Relaxed structures from a DFT study of SiCl2F adsorbed on Ru/Si-terminated CsCl-type RuSi(110)

They can include metastable forms and reference structures, such as a clean host or a free molecule. Learned potentials proposed many of the starting structures, and made any amorphous part.

A slab (Cl2FRu32Si33), relaxed in rev-vdW-DF2 with the first 32 atoms held:
68
Lattice="10.1525 0 0 -3.3842 9.5719 0 0 0 22.5" pbc="T T F"
Ru 0.846 1.196 6
Si 3.384 1.196 6
Ru 5.922 1.196 6
Si 8.46 1.196 6
Si 0 3.59 6
Ru 2.538 3.59 6
Si 5.076 3.59 6
Ru 7.614 3.59 6
Ru -0.846 5.982 6
Si 1.692 5.982 6
Ru 4.23 5.982 6
Si 6.768 5.982 6
Si -1.692 8.375 6
Ru 0.846 8.375 6
Si 3.384 8.375 6
Ru 5.922 8.375 6
Si 0 0 8.072
Ru 2.538 0 8.072
Si 5.076 0 8.072
Ru 7.614 0 8.072
Ru -0.846 2.393 8.072
Si 1.692 2.393 8.072
Ru 4.23 2.393 8.072
Si 6.768 2.393 8.072
Si -1.692 4.786 8.072
Ru 0.846 4.786 8.072
Si 3.384 4.786 8.072
Ru 5.922 4.786 8.072
Ru -2.538 7.179 8.072
Si 0 7.179 8.072
Ru 2.538 7.179 8.072
Si 5.076 7.179 8.072
Ru 0.873 1.18 10.116
Ru 5.9 1.215 10.115
Ru 2.564 3.573 10.115
Ru 7.618 3.589 10.088
Ru -0.847 5.99 10.086
Ru 4.228 5.985 10.089
Ru 0.821 8.396 10.116
Ru 5.93 8.377 10.085
Si 3.372 1.178 10.21
Si 8.461 1.197 10.18
Si -0.007 3.59 10.183
Si 5.094 3.613 10.166
Si 1.692 5.983 10.18
Si 6.767 5.98 10.172
Si -1.701 8.364 10.202
Si 3.387 8.37 10.183
Ru 9.296 2.384 12.128
Ru 0.836 4.802 12.119
Ru 5.918 4.779 12.118
Ru 7.594 7.149 12.126
Ru 2.531 7.169 12.128
Ru 4.251 9.565 12.12
Si 1.668 2.444 12.219
Ru 4.217 2.372 12.231
Si -0.009 7.168 12.248
Ru -0.854 9.564 12.216
Si 1.749 9.57 12.224
Si 6.76 9.559 12.249
Si 6.758 2.373 12.281
Si 3.373 4.774 12.278
Si 8.461 4.766 12.275
Si 5.057 7.17 12.277
Si 3.967 2.045 14.544
Cl 2.709 0.238 14.776
F 5.232 1.614 15.443
Cl 2.967 3.407 15.749

A slab (Cl2FRu32Si33), relaxed in rev-vdW-DF2 with the first 32 atoms held:
68
Lattice="10.1525 0 0 -3.3842 9.5719 0 0 0 22.5" pbc="T T F"
Ru 0.846 1.196 6
Si 3.384 1.196 6
Ru 5.922 1.196 6
Si 8.46 1.196 6
Si 0 3.59 6
Ru 2.538 3.59 6
Si 5.076 3.59 6
Ru 7.614 3.59 6
Ru -0.846 5.982 6
Si 1.692 5.982 6
Ru 4.23 5.982 6
Si 6.768 5.982 6
Si -1.692 8.375 6
Ru 0.846 8.375 6
Si 3.384 8.375 6
Ru 5.922 8.375 6
Si 0 0 8.072
Ru 2.538 0 8.072
Si 5.076 0 8.072
Ru 7.614 0 8.072
Ru -0.846 2.393 8.072
Si 1.692 2.393 8.072
Ru 4.23 2.393 8.072
Si 6.768 2.393 8.072
Si -1.692 4.786 8.072
Ru 0.846 4.786 8.072
Si 3.384 4.786 8.072
Ru 5.922 4.786 8.072
Ru -2.538 7.179 8.072
Si 0 7.179 8.072
Ru 2.538 7.179 8.072
Si 5.076 7.179 8.072
Ru 0.822 1.217 10.116
Ru 5.93 1.198 10.085
Ru 2.516 3.608 10.115
Ru 7.641 3.573 10.116
Ru -0.821 5.967 10.115
Ru 4.234 5.982 10.089
Ru 0.844 8.379 10.089
Ru 5.922 8.383 10.086
Si 3.387 1.191 10.183
Si 8.452 1.185 10.202
Si -0.013 3.571 10.21
Si 5.077 3.59 10.181
Si 1.709 6.006 10.165
Si 6.762 5.983 10.183
Si -1.692 8.376 10.181
Si 3.382 8.373 10.172
Ru 4.251 2.386 12.12
Ru 5.912 4.777 12.129
Ru 2.532 7.173 12.118
Ru 7.604 7.195 12.12
Ru 4.21 9.541 12.125
Ru -0.853 9.562 12.129
Si 1.749 2.391 12.222
Si 6.76 2.38 12.249
Ru 9.299 2.385 12.217
Ru 0.832 4.765 12.229
Si 8.437 4.837 12.221
Si 6.759 9.56 12.249
Si 3.373 4.767 12.282
Si -0.013 7.165 12.277
Si 5.075 7.158 12.276
Si 1.673 9.564 12.276
Si 0.581 4.429 14.542
Cl -0.673 2.622 14.777
F 1.849 4.001 15.438
Cl -0.421 5.791 15.745

A slab (Cl2FRu32Si33), relaxed in rev-vdW-DF2 with the first 32 atoms held:
68
Lattice="10.1525 0 0 -3.3842 9.5719 0 0 0 22.5" pbc="T T F"
Ru 0.846 1.196 6
Si 3.384 1.196 6
Ru 5.922 1.196 6
Si 8.46 1.196 6
Si 0 3.59 6
Ru 2.538 3.59 6
Si 5.076 3.59 6
Ru 7.614 3.59 6
Ru -0.846 5.982 6
Si 1.692 5.982 6
Ru 4.23 5.982 6
Si 6.768 5.982 6
Si -1.692 8.375 6
Ru 0.846 8.375 6
Si 3.384 8.375 6
Ru 5.922 8.375 6
Si 0 0 8.072
Ru 2.538 0 8.072
Si 5.076 0 8.072
Ru 7.614 0 8.072
Ru -0.846 2.393 8.072
Si 1.692 2.393 8.072
Ru 4.23 2.393 8.072
Si 6.768 2.393 8.072
Si -1.692 4.786 8.072
Ru 0.846 4.786 8.072
Si 3.384 4.786 8.072
Ru 5.922 4.786 8.072
Ru -2.538 7.179 8.072
Si 0 7.179 8.072
Ru 2.538 7.179 8.072
Si 5.076 7.179 8.072
Ru 0.819 1.213 10.116
Ru 5.945 1.178 10.115
Ru 2.531 3.588 10.085
Ru 7.639 3.569 10.116
Ru -0.846 5.975 10.086
Ru 4.233 5.979 10.089
Ru 0.842 8.376 10.089
Ru 5.897 8.391 10.115
Si 3.384 1.196 10.181
Si 8.474 1.215 10.21
Si 0.009 3.602 10.202
Si 5.074 3.595 10.183
Si 1.694 5.986 10.172
Si 6.768 5.982 10.181
Si -1.685 8.375 10.184
Si 3.368 8.352 10.165
Ru 2.549 0.01 12.129
Ru 4.21 2.4 12.12
Ru 0.867 4.817 12.126
Ru 5.929 4.797 12.129
Ru -2.527 7.163 12.12
Ru 2.544 7.186 12.117
Ru 7.63 0.021 12.23
Ru -0.838 2.403 12.217
Si 1.701 2.407 12.248
Si 6.713 2.396 12.222
Si -1.683 4.798 12.249
Si -3.359 9.521 12.22
Si 5.089 0.019 12.282
Si 3.404 4.795 12.277
Si 0.001 7.201 12.276
Si 5.089 7.192 12.277
Si 7.885 0.362 14.541
Cl 9.145 2.167 14.771
F 6.62 0.8 15.438
Cl 5.498 8.57 15.747

A slab (Cl2FRu32Si33), relaxed in rev-vdW-DF2 with the first 32 atoms held:
68
Lattice="10.1525 0 0 -3.3842 9.5719 0 0 0 22.5" pbc="T T F"
Ru 0.846 1.196 6
Si 3.384 1.196 6
Ru 5.922 1.196 6
Si 8.46 1.196 6
Si 0 3.59 6
Ru 2.538 3.59 6
Si 5.076 3.59 6
Ru 7.614 3.59 6
Ru -0.846 5.982 6
Si 1.692 5.982 6
Ru 4.23 5.982 6
Si 6.768 5.982 6
Si -1.692 8.375 6
Ru 0.846 8.375 6
Si 3.384 8.375 6
Ru 5.922 8.375 6
Si 0 0 8.072
Ru 2.538 0 8.072
Si 5.076 0 8.072
Ru 7.614 0 8.072
Ru -0.846 2.393 8.072
Si 1.692 2.393 8.072
Ru 4.23 2.393 8.072
Si 6.768 2.393 8.072
Si -1.692 4.786 8.072
Ru 0.846 4.786 8.072
Si 3.384 4.786 8.072
Ru 5.922 4.786 8.072
Ru -2.538 7.179 8.072
Si 0 7.179 8.072
Ru 2.538 7.179 8.072
Si 5.076 7.179 8.072
Ru 0.823 1.215 10.115
Ru 5.949 1.18 10.116
Ru 2.542 3.588 10.089
Ru 7.639 3.575 10.115
Ru -0.848 5.986 10.089
Ru 4.229 5.99 10.085
Ru 0.853 8.377 10.086
Ru 5.898 8.395 10.116
Si 3.384 1.197 10.181
Si 8.447 1.178 10.21
Si 0.016 3.613 10.165
Si 5.07 3.59 10.183
Si 1.69 5.979 10.172
Si 6.769 5.983 10.181
Si -1.689 8.369 10.183
Si 3.375 8.363 10.202
Ru 4.222 2.383 12.129
Ru 0.841 4.778 12.118
Ru 5.909 4.803 12.12
Ru 2.516 7.149 12.125
Ru 7.609 7.166 12.129
Ru -0.828 9.566 12.12
Si 6.746 2.445 12.222
Ru 9.291 2.372 12.23
Si 5.067 7.167 12.249
Si -3.328 9.566 12.22
Si 1.684 9.559 12.249
Ru 4.225 9.562 12.216
Si 1.683 2.376 12.278
Si 3.383 4.765 12.276
Si 8.446 4.768 12.282
Si -0.02 7.171 12.276
Si 9.052 2.023 14.541
Cl 7.772 0.234 14.776
F 8.215 3.071 15.434
Cl 0.516 1.541 15.75
